Relaxed point defects in CaAlCu (Imma)

Each is one defect in a periodic cell, named by the atoms that it adds and removes. Nearby atoms may have rearranged, and its site needn't be the most stable one. Unless it was free, the lattice is the bulk crystal's, which may come from another functional.

One Ca vacancy (Al16Ca15Cu16), relaxed in r2SCAN:
47
Lattice="-5.5457 -5.4592 7.4985 5.5457 -5.4592 7.4985 -22.183 0 14.9969" pbc="T T T"
Ca -5.546 -1.781 6.863
Cu -1.363 -6.809 9.385
Cu 1.363 -6.809 9.385
Cu -12.454 -1.38 9.385
Cu -9.729 -1.38 9.385
Ca -8.201 -4.094 10.231
Ca -2.89 -4.094 10.231
Al -5.546 -5.474 11.145
Al 0 -8.198 11.295
Al -11.091 -5.463 11.345
Al -11.091 -2.726 11.345
Ca -8.347 -6.777 12.161
Ca -2.745 -6.777 12.161
Ca -13.836 -1.412 12.161
Cu -12.515 -4.094 13.09
Cu -9.667 -4.094 13.09
Cu -6.919 -4.094 13.079
Ca -5.546 -6.818 14.049
Ca -16.637 -1.37 14.049
Al -8.224 -8.204 14.967
Al -2.868 -8.204 14.967
Al -13.867 -5.475 14.995
Al -8.316 -5.475 14.995
Al -19.407 -2.714 14.995
Ca -11.091 -4.094 15.76
Ca -16.637 -4.094 15.9
Ca -5.546 -9.554 15.977
Cu -12.564 -6.751 16.923
Cu -9.619 -6.751 16.923
Cu -20.711 -1.438 16.923
Ca -19.407 -4.094 17.845
Al -11.091 -8.174 18.643
Al -11.091 -5.459 18.689
Al -22.183 -2.729 18.689
Al -16.637 -5.45 18.793
Ca -13.892 -6.871 19.66
Cu -9.718 -9.554 20.577
Cu -26.195 -4.094 20.575
Cu -23.515 -4.094 20.593
Cu -20.851 -4.094 20.593
Cu -18.171 -4.094 20.575
Ca -16.637 -6.408 21.86
Al -19.413 -8.173 22.494
Al -24.861 -5.444 22.466
Al -19.505 -5.444 22.466
Cu -18.11 -6.897 24.422
Ca -19.413 -9.554 25.344

One Cu vacancy (Al16Ca16Cu15), relaxed in r2SCAN:
47
Lattice="-5.5457 -5.4592 7.4985 5.5457 -5.4592 7.4985 -22.183 0 14.9969" pbc="T T T"
Cu -1.386 -1.365 1.875
Al 0.014 -2.725 3.766
Ca -2.78 -1.371 4.652
Cu -4.159 -4.094 5.624
Cu -1.385 -4.094 5.627
Cu 1.386 -4.094 5.624
Al -2.772 -5.455 7.506
Al -2.772 -2.733 7.506
Ca -5.553 -4.094 8.39
Ca -0.015 -4.094 8.407
Cu -4.148 -6.812 9.382
Cu -1.386 -6.824 9.373
Cu -12.478 -1.365 9.373
Ca -8.358 -4.094 10.32
Al -5.632 -5.476 11.178
Al -0.019 -5.464 11.247
Al -11.111 -2.725 11.247
Ca -2.769 -6.832 12.155
Ca -13.861 -1.357 12.155
Cu -9.705 -4.094 13.122
Cu -7.032 -4.094 13.065
Cu -12.378 -4.094 13.18
Ca -11.084 -6.831 14.095
Ca -5.549 -6.832 14.09
Al -2.787 -8.184 14.98
Al -8.299 -5.464 14.998
Al -19.391 -2.725 14.998
Al -13.778 -5.476 15.067
Ca -16.608 -4.094 15.88
Cu -15.263 -6.812 16.862
Cu -12.478 -6.824 16.872
Cu -9.693 -6.836 16.881
Ca -19.395 -4.094 17.838
Ca -8.347 -9.554 17.863
Al -11.178 -8.172 18.676
Al -16.638 -5.455 18.738
Al -22.169 -5.464 18.763
Ca -13.872 -6.817 19.649
Cu -18.025 -4.094 20.618
Ca -22.186 -6.816 21.588
Ca -16.63 -6.817 21.593
Al -19.424 -5.464 22.478
Al -19.324 -8.172 22.565
Ca -16.598 -9.554 23.423
Cu -20.808 -6.836 24.361
Ca -19.403 -9.554 25.353
Al -22.184 -8.193 26.237

One Al vacancy (Al15Ca16Cu16), relaxed in r2SCAN:
47
Lattice="-5.5457 -5.4592 7.4985 5.5457 -5.4592 7.4985 -22.183 0 14.9969" pbc="T T T"
Al -5.546 0 3.749
Ca -2.756 -1.37 4.624
Cu -4.167 -4.094 5.64
Cu -1.378 -4.052 5.617
Cu 1.378 -4.052 5.617
Ca -5.546 -1.412 6.59
Al -2.788 -5.449 7.523
Al 2.788 -5.449 7.523
Al -8.319 -2.73 7.498
Al -2.773 -2.73 7.498
Ca -5.546 -4.17 8.496
Cu -1.41 -6.808 9.395
Cu 1.41 -6.808 9.395
Cu -9.713 -1.365 9.357
Ca -8.302 -4.089 10.373
Al 0 -8.187 11.248
Al -11.091 -2.731 11.248
Al -16.637 0 11.248
Ca -2.789 -6.829 12.122
Cu -1.379 -9.554 13.138
Cu -12.501 -4.11 13.1
Cu -9.682 -4.11 13.1
Cu -15.26 -3.95 13.207
Ca -5.546 -6.749 14
Al -13.879 -5.469 14.972
Al -8.304 -5.469 14.972
Al -19.41 -2.73 14.997
Al -13.864 -2.73 14.997
Ca -5.546 -9.506 15.905
Ca -11.091 -4.15 15.871
Ca -16.637 -4.082 15.92
Cu -20.805 -1.509 16.787
Cu -12.47 -6.866 16.878
Cu -9.713 -6.866 16.878
Cu -6.924 -6.824 16.856
Ca -19.414 -4.113 17.836
Ca -13.86 -4.113 17.836
Ca -8.335 -9.548 17.872
Al -16.637 -5.459 18.746
Al -22.183 -2.737 18.666
Al -11.091 -8.181 18.826
Ca -19.414 -6.805 19.656
Ca -13.86 -6.805 19.656
Cu -12.469 -9.409 20.705
Ca -22.183 -6.768 21.621
Ca -16.637 -6.836 21.573
Cu -18.015 -6.968 24.286
